Relaxed structures from a DFT study of the coincidence interface of RuAl(110) with O-terminated α-quartz SiO2(0001)

They can include metastable forms and reference structures, such as a clean host or a free molecule. Learned potentials proposed many of the starting structures, and made any amorphous part.

A periodic cell (Al66O72Ru66Si30), relaxed in r2SCAN with the first 38 atoms held:
234
Lattice="0 8.4365 0 -14.9137 0 0 -0.3775 -0.368 24.6038" pbc="T T T"
Al -4.689 1.64 0.502
Al -13.912 1.722 0.52
Al -1.873 5.886 0.463
Ru -6.066 3.832 0.637
Ru -9.561 3.852 0.622
Ru -9.001 8.011 0.68
Ru -3.209 8.042 0.732
Ru -12.373 8.08 0.706
Al -10.609 1.458 0.767
Al -7.821 2.024 0.84
Ru -0.317 3.858 0.834
Al -7.751 5.696 0.763
Al -13.645 5.825 0.805
Al -10.768 6.13 0.751
Ru -6.354 8.152 0.797
Al -1.751 1.697 0.934
Ru -3.259 3.818 0.921
Al -4.853 6.115 0.885
Ru -0.338 7.955 0.926
Ru -12.238 3.708 1.01
Si -12.149 1.539 22.803
Si -7.109 1.477 22.765
Si -4.589 5.694 22.776
Si -9.641 5.776 22.78
Si -2.191 1.655 22.927
Si -14.53 5.958 22.867
O -5.841 2.028 23.618
O -3.254 6.054 23.634
O -10.845 1.828 23.725
O -13.243 0.809 23.759
O -10.687 5 23.762
O -13.221 6.102 23.803
O -8.434 6.205 23.795
O -8.007 0.706 23.91
O -0.905 1.721 23.938
O -5.65 5.105 23.854
O -3.344 1.264 24.042
O -0.665 5.483 24.064
Ru -6.242 1.724 2.73
Ru -12.24 1.815 2.681
Ru -3.242 5.92 2.739
Ru -9.256 1.734 2.807
Ru -0.244 1.713 2.819
Ru -3.332 1.766 2.809
Al -7.76 3.848 2.793
Ru -12.214 5.933 2.802
Ru -9.24 5.963 2.766
Ru -6.299 5.973 2.807
Ru -0.338 6.012 2.77
Al -10.733 8.056 2.784
Al -4.758 8.062 2.827
Al -1.745 3.83 2.92
Al -13.81 3.898 2.947
Al -10.632 3.88 2.938
Al -4.842 3.873 2.881
Al -13.648 8.07 2.887
Al -7.779 8.073 2.888
Al -1.854 8.109 2.901
Al -13.686 1.736 4.928
Al -7.73 1.726 4.916
Al -1.785 1.737 4.913
Al -10.754 1.751 4.923
Al -4.817 1.752 4.927
Ru -6.291 3.866 4.942
Al -13.726 5.967 4.931
Al -10.713 5.952 4.933
Al -7.786 5.978 4.942
Al -4.754 5.957 4.903
Al -1.799 5.965 4.938
Ru -12.197 8.063 4.941
Ru -6.259 8.06 4.947
Ru -3.299 8.077 4.937
Ru -0.287 8.069 4.94
Ru -9.213 3.837 4.977
Ru -3.288 3.844 4.958
Ru -12.226 3.856 4.962
Ru -0.301 3.85 5
Ru -9.267 8.079 4.951
Ru -12.235 1.734 7.049
Ru -3.288 1.753 7.013
Ru -0.283 1.751 7.033
Ru -6.262 5.976 7.049
Ru -3.282 5.969 7.041
Al -13.721 8.061 7.043
Al -4.764 8.079 7.043
Al -1.779 8.078 7.015
Ru -6.264 1.74 7.067
Ru -9.244 1.765 7.071
Al -10.764 3.844 7.074
Al -13.682 3.856 7.095
Al -7.725 3.856 7.09
Al -4.795 3.861 7.052
Al -1.805 3.86 7.082
Ru -9.257 5.936 7.097
Ru -12.222 5.957 7.052
Ru -0.301 5.957 7.055
Al -10.707 8.07 7.091
Al -7.787 8.072 7.06
Al -10.797 1.705 9.121
Al -1.794 1.773 9.074
Al -7.748 5.972 9.13
Al -4.758 5.985 9.116
Ru -3.237 8.088 9.111
Ru -0.326 8.068 9.145
Al -13.727 1.744 9.184
Al -7.738 1.753 9.15
Al -4.727 1.777 9.152
Ru -3.325 3.882 9.158
Ru -0.276 3.852 9.157
Al -13.729 5.946 9.152
Al -10.778 5.978 9.175
Al -1.79 5.968 9.207
Ru -12.254 8.061 9.15
Ru -6.271 8.105 9.162
Ru -12.152 3.829 9.285
Ru -9.244 3.84 9.278
Ru -6.297 3.862 9.275
Ru -9.181 8.083 9.329
Al -1.812 4.004 11.105
Al -13.772 8.093 11.149
Al -4.665 8.229 11.062
Ru -9.373 1.673 11.185
Ru -6.254 6.016 11.238
Ru -6.206 1.805 11.331
Al -13.823 3.803 11.265
Al -4.72 3.881 11.337
Ru -12.336 5.922 11.336
Ru -9.267 6.063 11.262
Al -1.787 8 11.271
Al -10.992 8.05 11.259
Ru -0.433 1.737 11.368
Ru -12.255 1.758 11.433
Ru -3.112 1.819 11.377
Ru -7.873 3.947 11.391
Ru -3.401 6.045 11.416
Ru -10.47 3.891 11.52
Ru -0.263 5.957 11.452
Ru -7.455 8.125 11.574
Al -7.848 2.016 13.121
Ru -9.341 8.072 13.064
Ru -12.21 3.653 13.236
Al -4.617 1.644 13.34
Al -10.833 5.968 13.256
Al -4.835 6.793 13.257
Al -13.932 1.259 13.429
Al -1.338 2.706 13.426
Al -1.925 5.741 13.372
Ru -10.574 1.96 13.491
Al -7.623 6.106 13.461
Al -13.536 6.33 13.619
O -4.604 0.057 14.292
O -2.187 4.062 14.325
O -14.347 8.1 14.393
O -6.19 6.744 14.544
O -8.699 2.42 14.626
O -13.488 4.728 14.587
O -7.793 4.826 14.603
O -11.877 6.724 14.605
O -14.828 2.462 14.67
O -4.476 2.756 14.679
O -10.198 0.343 14.804
O -1.686 6.729 14.779
Si -3.404 3.669 15.409
Si -0.684 7.749 15.461
Si -5.633 7.971 15.475
Si -13.99 3.559 15.601
Si -8.335 3.701 15.558
Si -11.118 7.747 15.642
O -6.704 0.611 16
O -1.537 0.583 16.019
O -4.093 4.996 16.016
O -12.828 2.745 16.407
O -9.595 4.306 16.402
O -12.212 0.17 16.461
O -2.655 2.89 16.609
O -7.254 3.128 16.64
O -10.168 6.896 16.64
O -14.888 4.371 16.667
O -14.87 7.059 16.733
O -4.857 7.371 16.753
Si -2.012 1.557 17.23
Si -6.962 1.66 17.24
Si -12.237 1.533 17.331
Si -4.384 5.925 17.311
Si -9.594 5.59 17.395
Si -14.544 5.705 17.527
O -10.749 1.837 17.879
O -12.981 5.752 17.928
O -8.089 5.875 17.926
O -8.208 1.155 18.146
O -5.612 1.752 18.112
O -0.713 1.964 18.087
O -3.005 6.12 18.122
O -3.098 0.912 18.242
O -5.529 5.316 18.283
O -13.181 1.265 18.612
O -10.525 5.243 18.666
Si -9.598 1.413 18.947
O -0.508 5.605 18.866
Si -6.962 5.496 19.03
Si -4.444 1.222 19.088
Si -12.014 5.52 19.205
Si -14.639 1.473 19.255
Si -2.045 5.661 19.329
O -10.001 0.048 19.734
O -4.879 -0.151 19.799
O -7.346 4.135 19.822
O -2.472 4.2 19.838
O -15.194 0.095 19.884
O -9.447 2.609 20.022
O -12.527 4.225 20.014
O -6.89 6.685 20.126
O -12.012 6.819 20.165
O -4.205 2.323 20.254
O -14.568 2.587 20.419
O -2.113 6.723 20.545
Si -8.462 3.574 20.867
Si -5.927 7.725 20.893
Si -10.989 7.865 20.867
Si -3.424 3.539 20.954
Si -13.561 3.645 21.104
Si -1.133 7.881 21.087
O -6.79 0.488 21.529
O -11.851 0.632 21.504
O -9.244 4.807 21.544
O -4.422 4.643 21.553
O -14.449 4.836 21.727
O -2.075 0.538 21.792
O -7.822 2.748 22.086
O -10.201 7.121 22.064
O -5.126 7.054 22.108
O -2.511 3.045 22.203
O -15.023 7.328 22.202
O -12.75 2.95 22.298

A periodic cell (Al66O72Ru66Si30), relaxed in r2SCAN with the first 38 atoms held:
234
Lattice="0 8.4365 0 -14.9137 0 0 -0.3775 -0.368 24.6038" pbc="T T T"
Al -4.689 1.64 0.502
Al -13.912 1.722 0.52
Al -1.873 5.886 0.463
Ru -6.066 3.832 0.637
Ru -9.561 3.852 0.622
Ru -9.001 8.011 0.68
Ru -3.209 8.042 0.732
Ru -12.373 8.08 0.706
Al -10.609 1.458 0.767
Al -7.821 2.024 0.84
Ru -0.317 3.858 0.834
Al -7.751 5.696 0.763
Al -13.645 5.825 0.805
Al -10.768 6.13 0.751
Ru -6.354 8.152 0.797
Al -1.751 1.697 0.934
Ru -3.259 3.818 0.921
Al -4.853 6.115 0.885
Ru -0.338 7.955 0.926
Ru -12.238 3.708 1.01
Si -12.149 1.539 22.803
Si -7.109 1.477 22.765
Si -4.589 5.694 22.776
Si -9.641 5.776 22.78
Si -2.191 1.655 22.927
Si -14.53 5.958 22.867
O -5.841 2.028 23.618
O -3.254 6.054 23.634
O -10.845 1.828 23.725
O -13.243 0.809 23.759
O -10.687 5 23.762
O -13.221 6.102 23.803
O -8.434 6.205 23.795
O -8.007 0.706 23.91
O -0.905 1.721 23.938
O -5.65 5.105 23.854
O -3.344 1.264 24.042
O -0.665 5.483 24.064
Ru -6.239 1.731 2.729
Ru -12.244 1.821 2.682
Ru -3.238 5.928 2.739
Ru -9.26 1.741 2.808
Ru -0.243 1.718 2.826
Ru -3.329 1.769 2.814
Al -7.762 3.852 2.79
Ru -12.215 5.945 2.802
Ru -9.241 5.97 2.763
Ru -6.298 5.978 2.803
Ru -0.339 6.02 2.77
Al -10.737 8.064 2.785
Al -4.755 8.069 2.827
Al -1.742 3.836 2.917
Al -13.811 3.906 2.946
Al -10.639 3.887 2.934
Al -4.836 3.879 2.875
Al -13.651 8.078 2.892
Al -7.779 8.083 2.885
Al -1.851 8.118 2.91
Al -7.733 1.739 4.921
Al -1.781 1.746 4.933
Al -10.761 1.761 4.939
Al -4.812 1.764 4.935
Ru -6.287 3.876 4.923
Ru -3.279 3.853 4.95
Al -13.737 5.976 4.924
Al -10.717 5.964 4.925
Al -7.789 5.987 4.924
Al -4.741 5.966 4.887
Al -1.794 5.978 4.941
Ru -12.204 8.074 4.95
Ru -9.269 8.094 4.946
Ru -6.256 8.074 4.947
Ru -3.299 8.09 4.948
Al -13.683 1.747 4.954
Ru -9.221 3.846 4.962
Ru -12.232 3.865 4.959
Ru -0.303 3.858 5
Ru -0.285 8.082 4.956
Ru -3.288 1.763 7.035
Al -10.781 3.861 7.048
Al -7.72 3.871 7.049
Al -4.774 3.874 7.025
Ru -12.244 5.976 7.036
Ru -6.244 5.988 7
Ru -3.274 5.987 7.041
Al -7.783 8.099 7.05
Al -1.778 8.091 7.042
Ru -12.23 1.751 7.105
Ru -9.252 1.788 7.093
Ru -6.265 1.768 7.069
Ru -0.276 1.76 7.064
Al -13.692 3.865 7.09
Al -1.802 3.87 7.083
Ru -9.254 5.954 7.058
Ru -0.301 5.974 7.064
Al -13.713 8.083 7.079
Al -10.721 8.092 7.087
Al -4.768 8.098 7.063
Al -7.7 6.011 9.036
Al -1.794 1.786 9.101
Al -10.805 5.994 9.086
Al -4.752 6.01 9.1
Ru -3.24 8.101 9.143
Al -10.769 1.748 9.24
Al -7.738 1.77 9.184
Al -4.749 1.788 9.199
Ru -9.25 3.89 9.179
Ru -6.277 3.89 9.191
Ru -3.321 3.893 9.157
Ru -0.271 3.866 9.166
Al -13.734 5.978 9.153
Al -1.788 5.986 9.218
Ru -12.228 8.082 9.213
Ru -6.262 8.119 9.153
Ru -0.315 8.087 9.182
Al -13.707 1.758 9.266
Ru -12.172 3.869 9.286
Ru -9.247 8.086 9.258
Al -1.814 4.011 11.113
Ru -9.241 6.09 11.118
Al -4.714 8.232 11.1
Ru -6.288 5.984 11.225
Al -13.745 8.08 11.191
Ru -9.238 1.676 11.349
Al -13.812 3.81 11.269
Al -4.757 3.857 11.297
Ru -7.885 3.965 11.259
Al -1.796 7.993 11.296
Al -7.551 8.154 11.34
Ru -6.25 1.845 11.393
Ru -3.122 1.805 11.372
Ru -0.458 1.755 11.411
Ru -12.241 5.91 11.359
Ru -3.429 6.033 11.427
Al -10.896 8.091 11.373
Ru -10.496 3.86 11.457
Ru -0.224 5.966 11.467
Ru -12.263 1.746 11.561
Ru -12.189 3.704 13.243
Ru -10.561 5.705 13.196
Ru -7.812 5.801 13.192
Ru -9.173 7.84 13.176
Al -7.656 2.606 13.282
Al -4.958 6.692 13.286
Al -4.706 1.59 13.356
Al -1.952 5.747 13.378
Al -13.978 1.218 13.458
Al -1.271 2.758 13.465
Al -10.466 1.866 13.577
Al -13.481 6.351 13.669
O -4.746 -0.025 14.269
O -2.182 4.063 14.347
O -7.32 4.135 14.407
O -14.392 8.097 14.42
O -10.397 0.393 14.624
O -9.014 2.459 14.608
O -13.469 4.732 14.596
O -6.252 6.576 14.618
O -11.959 6.728 14.632
O -14.78 2.47 14.708
O -4.403 2.656 14.713
O -1.739 6.735 14.786
Si -3.39 3.64 15.43
Si -0.735 7.751 15.469
Si -5.733 7.864 15.475
Si -13.95 3.58 15.629
Si -8.351 3.614 15.554
Si -11.197 7.794 15.572
O -6.798 0.519 16.024
O -1.577 0.602 16.006
O -4.12 4.955 16.018
O -9.433 4.65 16.135
O -12.256 0.232 16.43
O -12.775 2.809 16.458
O -10.151 7.094 16.611
O -2.624 2.924 16.66
O -14.885 4.38 16.67
O -7.494 2.975 16.759
O -14.935 7.072 16.754
O -4.895 7.343 16.758
Si -2.005 1.564 17.242
Si -7.016 1.53 17.298
Si -12.214 1.557 17.346
Si -9.56 5.768 17.314
Si -4.408 5.898 17.305
Si -14.572 5.719 17.531
O -10.696 1.817 17.857
O -13.008 5.794 17.917
O -8.086 5.985 17.941
O -5.624 1.712 18.084
O -0.679 1.929 18.076
O -3.033 6.102 18.121
O -3.091 0.921 18.256
O -8.189 0.995 18.27
O -5.558 5.287 18.275
O -10.541 5.254 18.495
O -13.138 1.281 18.64
O -0.526 5.595 18.872
Si -9.601 1.366 18.981
Si -6.977 5.513 19.036
Si -4.451 1.218 19.081
Si -12.001 5.506 19.145
Si -14.612 1.469 19.262
Si -2.064 5.659 19.329
O -4.881 -0.153 19.801
O -10.048 0.018 19.752
O -7.4 4.144 19.788
O -2.483 4.2 19.848
O -15.164 0.094 19.899
O -9.461 2.583 20.034
O -12.498 4.198 19.951
O -4.236 2.334 20.238
O -6.876 6.669 20.159
O -11.988 6.758 20.165
O -14.56 2.603 20.409
O -2.122 6.739 20.53
Si -8.478 3.568 20.863
Si -5.919 7.727 20.906
Si -11.02 7.835 20.888
Si -3.442 3.537 20.952
Si -13.53 3.655 21.074
Si -1.133 7.883 21.084
O -6.789 0.488 21.53
O -11.888 0.598 21.516
O -4.437 4.646 21.549
O -9.263 4.806 21.535
O -14.402 4.854 21.709
O -2.072 0.548 21.782
O -7.813 2.753 22.076
O -10.209 7.124 22.084
O -5.112 7.066 22.12
O -2.532 3.041 22.202
O -15.04 7.323 22.209
O -12.719 2.951 22.265

A periodic cell (Al66O72Ru66Si30), relaxed in r2SCAN with the first 38 atoms held:
234
Lattice="0 8.4365 0 -14.9137 0 0 -0.3775 -0.368 24.6038" pbc="T T T"
Al -4.689 1.64 0.502
Al -13.912 1.722 0.52
Al -1.873 5.886 0.463
Ru -6.066 3.832 0.637
Ru -9.561 3.852 0.622
Ru -9.001 8.011 0.68
Ru -3.209 8.042 0.732
Ru -12.373 8.08 0.706
Al -10.609 1.458 0.767
Al -7.821 2.024 0.84
Ru -0.317 3.858 0.834
Al -7.751 5.696 0.763
Al -13.645 5.825 0.805
Al -10.768 6.13 0.751
Ru -6.354 8.152 0.797
Al -1.751 1.697 0.934
Ru -3.259 3.818 0.921
Al -4.853 6.115 0.885
Ru -0.338 7.955 0.926
Ru -12.238 3.708 1.01
Si -12.149 1.539 22.803
Si -7.109 1.477 22.765
Si -4.589 5.694 22.776
Si -9.641 5.776 22.78
Si -2.191 1.655 22.927
Si -14.53 5.958 22.867
O -5.841 2.028 23.618
O -3.254 6.054 23.634
O -10.845 1.828 23.725
O -13.243 0.809 23.759
O -10.687 5 23.762
O -13.221 6.102 23.803
O -8.434 6.205 23.795
O -8.007 0.706 23.91
O -0.905 1.721 23.938
O -5.65 5.105 23.854
O -3.344 1.264 24.042
O -0.665 5.483 24.064
Ru -6.239 1.722 2.729
Ru -12.245 1.811 2.681
Ru -3.239 5.916 2.735
Ru -9.259 1.732 2.805
Ru -0.245 1.71 2.824
Ru -3.329 1.758 2.813
Al -7.761 3.845 2.788
Ru -12.215 5.933 2.801
Ru -9.244 5.959 2.76
Ru -6.297 5.967 2.802
Ru -0.338 6.007 2.77
Al -10.738 8.055 2.778
Al -4.754 8.06 2.821
Al -1.744 3.823 2.919
Al -13.81 3.894 2.947
Al -10.638 3.874 2.934
Al -4.837 3.867 2.874
Al -13.658 8.066 2.887
Al -7.778 8.071 2.879
Al -1.847 8.106 2.901
Al -10.764 1.742 4.93
Al -7.732 1.717 4.916
Al -4.808 1.744 4.934
Al -1.786 1.73 4.933
Ru -6.288 3.857 4.927
Al -10.716 5.946 4.925
Al -4.738 5.949 4.88
Al -13.734 5.959 4.927
Al -7.796 5.971 4.918
Al -1.796 5.957 4.929
Ru -12.212 8.056 4.934
Ru -9.271 8.075 4.928
Ru -6.253 8.055 4.932
Ru -3.291 8.07 4.934
Al -13.688 1.731 4.951
Ru -12.229 3.848 4.962
Ru -9.219 3.825 4.964
Ru -3.285 3.835 4.953
Ru -0.304 3.839 5
Ru -0.291 8.065 4.954
Ru -3.291 1.741 7.043
Al -4.78 3.842 7.039
Ru -12.229 5.944 7.041
Ru -0.315 5.949 7.046
Ru -6.247 5.956 6.982
Ru -3.271 5.951 7.036
Al -10.746 8.059 7.039
Al -7.781 8.064 7.015
Al -4.736 8.067 7.019
Ru -12.236 1.73 7.092
Ru -6.264 1.74 7.066
Ru -0.284 1.732 7.061
Ru -9.255 1.754 7.078
Al -13.696 3.84 7.089
Al -10.771 3.834 7.061
Al -7.725 3.842 7.057
Al -1.804 3.838 7.085
Ru -9.256 5.922 7.068
Al -13.719 8.054 7.06
Al -1.796 8.067 7.05
Al -7.673 5.974 9.049
Al -1.808 1.747 9.104
Al -13.751 5.948 9.091
Al -4.77 5.955 9.068
Ru -6.199 8.089 9.064
Al -13.706 1.733 9.249
Al -10.787 1.72 9.208
Al -7.747 1.728 9.165
Al -4.746 1.755 9.223
Ru -9.232 3.839 9.207
Ru -6.289 3.838 9.215
Ru -0.277 3.833 9.165
Ru -3.323 3.85 9.165
Al -10.762 5.944 9.157
Al -1.793 5.955 9.214
Ru -12.241 8.037 9.185
Ru -9.29 8.037 9.155
Ru -3.259 8.066 9.168
Ru -0.322 8.062 9.172
Ru -12.175 3.852 9.285
Al -7.658 8.108 10.962
Al -1.807 3.974 11.108
Ru -9.12 6.063 11.218
Al -13.759 8.097 11.173
Al -4.727 8.146 11.219
Ru -9.287 1.662 11.304
Al -13.825 3.745 11.277
Al -4.82 3.805 11.315
Ru -7.875 3.932 11.292
Ru -12.355 5.884 11.317
Ru -6.176 5.981 11.256
Ru -3.409 5.956 11.321
Al -1.801 7.949 11.288
Al -10.911 8.053 11.293
Ru -6.266 1.734 11.399
Ru -0.464 1.72 11.395
Ru -3.14 1.773 11.418
Ru -0.181 5.939 11.45
Ru -10.498 3.902 11.47
Ru -12.264 1.734 11.556
Ru -10.699 5.897 13.084
Ru -9.037 7.95 13.09
Ru -12.2 3.709 13.227
Ru -6.722 8.124 13.169
Al -7.766 2.373 13.255
Al -1.855 5.736 13.316
Al -4.658 1.648 13.413
Al -13.984 1.226 13.45
Al -1.324 2.714 13.453
Al -6.734 5.494 13.549
Al -10.52 1.848 13.556
Al -13.489 6.362 13.703
O -2.161 4.104 14.316
O -4.938 0.197 14.441
O -7.263 4.043 14.41
O -14.404 8.1 14.417
O -10.369 0.354 14.562
O -9.069 2.488 14.61
O -13.477 4.741 14.603
O -14.796 2.471 14.696
O -4.456 2.849 14.659
O -11.984 6.766 14.658
O -1.767 6.763 14.707
O -6.52 6.638 14.898
Si -3.375 3.722 15.413
Si -0.77 7.752 15.441
Si -13.972 3.583 15.622
Si -8.353 3.605 15.551
Si -11.173 7.818 15.567
Si -5.773 7.896 15.62
O -1.613 0.595 15.992
O -4.083 5.019 16.049
O -9.385 4.714 16.076
O -6.866 0.475 16.265
O -12.219 0.283 16.41
O -12.793 2.831 16.463
O -2.627 2.925 16.603
O -10.137 7.125 16.613
O -14.912 4.378 16.665
O -14.988 7.053 16.727
O -7.541 2.987 16.791
O -4.84 7.379 16.827
Si -2.026 1.573 17.222
Si -9.55 5.787 17.295
Si -12.217 1.588 17.351
Si -7.042 1.584 17.423
Si -4.391 5.922 17.352
Si -14.59 5.72 17.519
O -10.708 1.86 17.887
O -13.024 5.814 17.892
O -8.097 5.995 17.966
O -0.693 1.925 18.055
O -5.633 1.822 18.166
O -3.025 6.107 18.182
O -3.114 0.961 18.251
O -5.565 5.288 18.282
O -8.192 1.101 18.438
O -10.56 5.242 18.441
O -13.154 1.28 18.628
O -0.514 5.595 18.881
Si -9.652 1.413 19.05
Si -6.985 5.503 19.045
Si -4.456 1.243 19.109
Si -12.011 5.502 19.112
Si -14.629 1.473 19.248
Si -2.044 5.648 19.365
O -4.903 -0.146 19.788
O -10.088 0.035 19.766
O -7.428 4.121 19.772
O -15.176 0.097 19.891
O -12.518 4.195 19.917
O -2.461 4.181 19.865
O -9.561 2.62 20.118
O -6.871 6.643 20.183
O -11.987 6.738 20.153
O -4.206 2.31 20.302
O -14.574 2.608 20.395
O -2.099 6.718 20.572
Si -8.494 3.572 20.875
Si -5.921 7.723 20.908
Si -11.044 7.823 20.895
Si -3.424 3.537 20.978
Si -13.534 3.655 21.058
Si -1.122 7.887 21.094
O -6.794 0.48 21.537
O -11.919 0.577 21.527
O -4.429 4.649 21.549
O -9.243 4.829 21.536
O -14.398 4.855 21.707
O -2.068 0.554 21.779
O -7.808 2.754 22.073
O -10.225 7.12 22.09
O -5.099 7.071 22.117
O -12.714 2.946 22.242
O -2.514 3.059 22.233
O -15.022 7.335 22.216

A periodic cell (Al66O72Ru66Si30), relaxed in r2SCAN with the first 38 atoms held:
234
Lattice="0 8.4365 0 -14.9137 0 0 -0.3775 -0.368 24.6038" pbc="T T T"
Al -4.689 1.64 0.502
Al -13.912 1.722 0.52
Al -1.873 5.886 0.463
Ru -6.066 3.832 0.637
Ru -9.561 3.852 0.622
Ru -9.001 8.011 0.68
Ru -3.209 8.042 0.732
Ru -12.373 8.08 0.706
Al -10.609 1.458 0.767
Al -7.821 2.024 0.84
Ru -0.317 3.858 0.834
Al -7.751 5.696 0.763
Al -13.645 5.825 0.805
Al -10.768 6.13 0.751
Ru -6.354 8.152 0.797
Al -1.751 1.697 0.934
Ru -3.259 3.818 0.921
Al -4.853 6.115 0.885
Ru -0.338 7.955 0.926
Ru -12.238 3.708 1.01
Si -12.149 1.539 22.803
Si -7.109 1.477 22.765
Si -4.589 5.694 22.776
Si -9.641 5.776 22.78
Si -2.191 1.655 22.927
Si -14.53 5.958 22.867
O -5.841 2.028 23.618
O -3.254 6.054 23.634
O -10.845 1.828 23.725
O -13.243 0.809 23.759
O -10.687 5 23.762
O -13.221 6.102 23.803
O -8.434 6.205 23.795
O -8.007 0.706 23.91
O -0.905 1.721 23.938
O -5.65 5.105 23.854
O -3.344 1.264 24.042
O -0.665 5.483 24.064
Ru -6.239 1.724 2.729
Ru -12.241 1.815 2.683
Ru -3.24 5.919 2.731
Ru -9.257 1.736 2.806
Ru -0.242 1.712 2.822
Ru -3.329 1.764 2.81
Al -7.761 3.848 2.789
Ru -12.212 5.936 2.801
Ru -9.242 5.964 2.76
Ru -6.297 5.972 2.802
Ru -0.332 6.011 2.766
Al -10.736 8.058 2.778
Al -4.752 8.064 2.819
Al -1.737 3.829 2.915
Al -13.806 3.897 2.949
Al -10.636 3.879 2.938
Al -4.841 3.871 2.874
Al -13.652 8.071 2.886
Al -7.778 8.075 2.88
Al -1.85 8.109 2.899
Al -13.681 1.736 4.948
Al -7.731 1.723 4.92
Al -1.784 1.736 4.925
Al -10.756 1.755 4.933
Al -4.807 1.752 4.934
Ru -3.281 3.84 4.939
Ru -6.292 3.864 4.93
Al -10.712 5.948 4.929
Al -13.72 5.968 4.928
Al -7.796 5.98 4.919
Al -4.741 5.954 4.878
Al -1.795 5.963 4.91
Ru -12.2 8.065 4.931
Ru -9.27 8.082 4.93
Ru -6.25 8.064 4.932
Ru -3.292 8.076 4.934
Ru -0.289 8.07 4.945
Ru -9.213 3.833 4.972
Ru -0.295 3.844 5
Ru -12.224 3.855 4.975
Ru -3.286 1.743 7.036
Ru -0.281 1.744 7.05
Al -4.757 3.855 7.012
Ru -0.318 5.949 7.022
Ru -6.252 5.96 6.983
Ru -3.261 5.964 7.014
Al -13.727 8.062 7.038
Al -10.735 8.071 7.049
Al -7.765 8.076 7.021
Al -4.745 8.077 7.025
Al -1.786 8.077 7.044
Ru -12.226 1.73 7.094
Ru -9.248 1.746 7.079
Ru -6.259 1.76 7.074
Al -13.676 3.849 7.102
Al -10.753 3.844 7.081
Al -1.808 3.842 7.071
Al -7.745 3.855 7.08
Ru -12.21 5.961 7.056
Ru -9.251 5.953 7.078
Al -13.776 5.967 9.045
Al -4.754 5.979 9.025
Al -1.804 1.747 9.099
Ru -0.292 3.834 9.15
Al -7.667 5.978 9.076
Ru -6.21 8.096 9.087
Al -13.703 1.737 9.22
Al -10.763 1.75 9.206
Al -7.748 1.741 9.168
Al -4.725 1.748 9.216
Ru -6.22 3.845 9.185
Ru -9.211 3.85 9.223
Ru -3.31 3.859 9.155
Al -10.719 5.949 9.209
Al -1.784 5.961 9.193
Ru -9.322 8.043 9.198
Ru -12.234 8.051 9.174
Ru -3.249 8.07 9.158
Ru -0.312 8.069 9.166
Ru -12.199 3.892 9.307
Al -7.693 8.134 10.981
Al -1.807 3.972 11.103
Al -13.749 8.098 11.17
Al -4.689 8.198 11.219
Ru -9.267 1.698 11.295
Al -13.9 3.703 11.254
Al -4.777 3.77 11.322
Ru -7.68 3.962 11.252
Ru -12.479 5.866 11.278
Ru -8.963 5.997 11.338
Ru -6.022 6.027 11.287
Ru -3.419 5.957 11.289
Al -1.803 7.946 11.28
Ru -6.247 1.733 11.393
Ru -0.438 1.697 11.392
Ru -3.114 1.774 11.439
Al -10.5 3.901 11.404
Ru -0.196 5.937 11.44
Ru -10.88 7.9 11.394
Ru -12.2 1.676 11.551
Ru -10.766 6 13.019
Ru -12.28 3.6 13.108
Ru -9.04 8.006 13.14
Ru -6.695 8.094 13.145
Al -7.783 2.432 13.229
Al -1.893 5.728 13.308
Al -4.645 1.626 13.426
Al -1.389 2.674 13.448
Al -13.993 1.256 13.485
Al -6.894 5.527 13.517
Al -10.493 1.809 13.585
Al -13.47 6.32 13.726
O -2.198 4.098 14.299
O -4.956 0.16 14.434
O -7.279 4.051 14.419
O -14.393 8.101 14.411
O -10.36 0.352 14.639
O -9.091 2.517 14.605
O -13.499 4.69 14.551
O -14.872 2.446 14.713
O -4.472 2.813 14.686
O -11.979 6.731 14.706
O -1.756 6.755 14.694
O -6.589 6.635 14.902
Si -3.392 3.709 15.416
Si -0.76 7.742 15.434
Si -13.984 3.551 15.591
Si -8.363 3.61 15.564
Si -11.181 7.796 15.614
Si -5.808 7.874 15.617
O -1.617 0.568 16.003
O -9.397 4.712 16.097
O -4.094 5.002 16.059
O -6.879 0.479 16.257
O -12.239 0.252 16.446
O -12.809 2.801 16.445
O -2.617 2.916 16.592
O -14.895 4.367 16.647
O -14.969 7.036 16.71
O -10.142 7.117 16.661
O -7.551 2.983 16.797
O -4.874 7.358 16.823
Si -2.026 1.563 17.219
Si -9.55 5.775 17.325
Si -12.229 1.58 17.357
Si -7.049 1.579 17.424
Si -4.401 5.912 17.356
Si -14.581 5.703 17.508
O -10.716 1.858 17.883
O -13.018 5.801 17.897
O -8.093 5.984 17.984
O -0.696 1.919 18.056
O -3.12 0.96 18.249
O -5.639 1.817 18.164
O -3.032 6.115 18.178
O -5.561 5.273 18.3
O -8.199 1.096 18.44
O -10.555 5.225 18.473
O -13.156 1.293 18.645
O -0.519 5.584 18.862
Si -9.661 1.409 19.047
Si -4.461 1.242 19.108
Si -12.014 5.492 19.125
Si -6.981 5.491 19.061
Si -14.636 1.474 19.254
Si -2.046 5.647 19.354
O -4.907 -0.148 19.786
O -10.099 0.029 19.76
O -7.428 4.109 19.782
O -15.179 0.094 19.892
O -12.527 4.185 19.924
O -2.468 4.182 19.858
O -9.567 2.613 20.12
O -6.869 6.633 20.198
O -11.995 6.73 20.164
O -4.21 2.309 20.301
O -14.59 2.605 20.406
O -2.094 6.712 20.567
Si -8.502 3.565 20.879
Si -5.92 7.722 20.911
Si -11.048 7.82 20.896
Si -3.426 3.536 20.974
Si -13.544 3.649 21.063
Si -1.123 7.884 21.094
O -6.793 0.48 21.537
O -11.92 0.577 21.527
O -4.429 4.648 21.55
O -9.247 4.827 21.537
O -14.404 4.854 21.709
O -2.07 0.549 21.782
O -7.818 2.751 22.08
O -10.225 7.121 22.091
O -5.094 7.074 22.121
O -12.721 2.945 22.248
O -2.514 3.057 22.228
O -15.022 7.336 22.218
